Relaxed structures: Fddd TiSi2(111) on P63/mmc Ru(0001)

2 cells of TiSi2(111) on 7 of Ru(0001), with [1-10] along [1-100]; the film is strained by −0.1% and −1.7% in the plane and +0.4% along its normal. The learned potential PET-MAD placed the film on the substrate, for up to three pairs of terminations. DFT then relaxed up to 6 Å on each side of the interface, with the rest of the substrate held and the rest of the film rigid, and the same atoms of each slab alone.

The interface (42 Ru, 32 Si and 16 Ti atoms), relaxed in r2SCAN+rVV10:
90
Lattice="0 4.6751 0 -9.4471 -2.3375 0 0 0 40.32" pbc="T T F"
Ru -6.747 -0.78 7.119
Ru -4.048 -0.78 7.119
Ru -8.097 1.557 7.119
Ru -5.397 1.557 7.119
Ru -2.698 1.557 7.119
Ru 0.001 1.557 7.119
Ru -1.349 3.895 7.119
Ru -8.097 -1.558 9.171
Ru -6.748 0.779 9.171
Ru -4.049 0.779 9.171
Ru -1.349 0.779 9.171
Ru -5.398 3.117 9.171
Ru -2.699 3.117 9.171
Ru 0 3.117 9.171
Ru -6.749 -0.78 11.323
Ru -4.049 -0.78 11.323
Ru -8.098 1.557 11.323
Ru -5.399 1.557 11.323
Ru -2.7 1.557 11.323
Ru -0.001 1.557 11.323
Ru -1.35 3.895 11.323
Ru -8.1 -1.571 13.454
Ru -6.746 0.776 13.468
Ru -4.055 0.771 13.462
Ru -1.351 0.776 13.465
Ru -5.4 3.111 13.466
Ru -2.707 3.11 13.457
Ru -0.005 3.108 13.47
Ru -9.44 -0.783 15.57
Ru -6.741 -0.8 15.573
Ru -4.06 -0.767 15.575
Ru -8.091 1.539 15.59
Ru -5.362 1.569 15.599
Ru -2.721 1.558 15.579
Ru -1.368 3.882 15.574
Ru -6.641 0.7 17.645
Ru -1.373 0.813 17.647
Ru -8.071 -1.551 17.674
Ru -5.402 3.149 17.722
Ru -2.76 3.081 17.665
Ru -0.045 3.113 17.7
Ru -4.011 0.766 17.773
Si -7.919 1.344 19.374
Si -1.668 4.087 19.491
Si -0.03 1.376 19.573
Si -5.131 1.784 19.696
Ti -7.076 -1.163 20.249
Ti -2.514 1.834 20.211
Ti -4.401 -0.412 20.963
Ti -9.221 0.848 21.318
Si -6.576 1.013 21.559
Si -2.021 -0.362 21.734
Si -3.854 1.974 22.36
Si -8.508 -1.428 22.468
Si -6.009 -1.454 22.732
Si -1.376 1.913 22.725
Si -3.309 -0.393 23.735
Si -7.967 0.79 23.679
Ti -5.464 0.879 24.001
Ti -0.749 4.324 23.983
Ti -7.384 -1.531 24.914
Ti -2.661 1.976 24.914
Si -0.136 2.019 25.248
Si -4.859 3.188 25.248
Si -2.051 -0.329 26.181
Si -6.775 0.84 26.181
Si -4.292 0.769 26.455
Si -9.016 1.937 26.455
Si -1.482 1.931 27.383
Si -6.205 3.1 27.383
Ti -8.409 -0.369 27.723
Ti -3.686 3.137 27.723
Ti -5.599 0.78 28.621
Ti -0.875 4.287 28.621
Si -3.05 0.841 28.94
Si -7.773 2.01 28.94
Si -0.299 1.98 29.913
Si -5.023 3.148 29.913
Si -7.248 -0.411 30.179
Si -2.525 3.096 30.179
Si -4.438 0.741 30.93
Si -9.161 1.909 30.93
Ti -1.934 0.787 31.527
Ti -6.657 1.956 31.527
Ti -8.585 -0.389 32.325
Ti -3.862 3.118 32.325
Si -6.132 -0.45 32.672
Si -1.409 3.056 32.672
Si -4.204 0.824 33.275
Si -8.928 1.993 33.275

The strained slab of Fddd TiSi2(111) alone (32 Si and 16 Ti atoms), relaxed in r2SCAN+rVV10:
48
Lattice="0 4.6751 0 -9.4471 -2.3375 0 0 0 28" pbc="T T F"
Si -2.175 -0.385 6.986
Si -6.898 0.784 6.986
Si -0.249 0.876 7.65
Si -4.973 2.045 7.65
Ti -7.233 -1.498 7.978
Ti -2.509 2.008 7.978
Ti -4.444 -0.331 8.747
Ti -9.167 0.837 8.747
Si -1.942 -0.324 9.344
Si -6.665 0.845 9.344
Si -8.573 -1.481 10.124
Si -3.849 2.026 10.124
Si -1.341 1.974 10.399
Si -6.064 3.143 10.399
Si -3.301 -0.369 11.364
Si -8.024 0.8 11.364
Ti -5.492 0.853 11.679
Ti -0.769 4.359 11.679
Ti -7.4 -1.526 12.596
Ti -2.677 1.981 12.596
Si -0.151 2.024 12.93
Si -4.875 3.193 12.93
Si -2.067 -0.324 13.864
Si -6.79 0.845 13.864
Si -4.308 0.774 14.137
Si -9.031 1.942 14.137
Si -1.497 1.936 15.065
Si -6.221 3.105 15.065
Ti -8.425 -0.364 15.405
Ti -3.701 3.142 15.405
Ti -5.614 0.785 16.303
Ti -0.891 4.292 16.303
Si -3.065 0.846 16.622
Si -7.789 2.015 16.622
Si -0.315 1.985 17.596
Si -5.039 3.153 17.596
Si -7.264 -0.406 17.861
Si -2.541 3.101 17.861
Si -4.453 0.746 18.612
Si -9.177 1.914 18.612
Ti -1.949 0.792 19.21
Ti -6.673 1.961 19.21
Ti -8.601 -0.384 20.008
Ti -3.877 3.123 20.008
Si -6.148 -0.445 20.355
Si -1.424 3.062 20.355
Si -4.22 0.829 20.958
Si -8.943 1.998 20.958
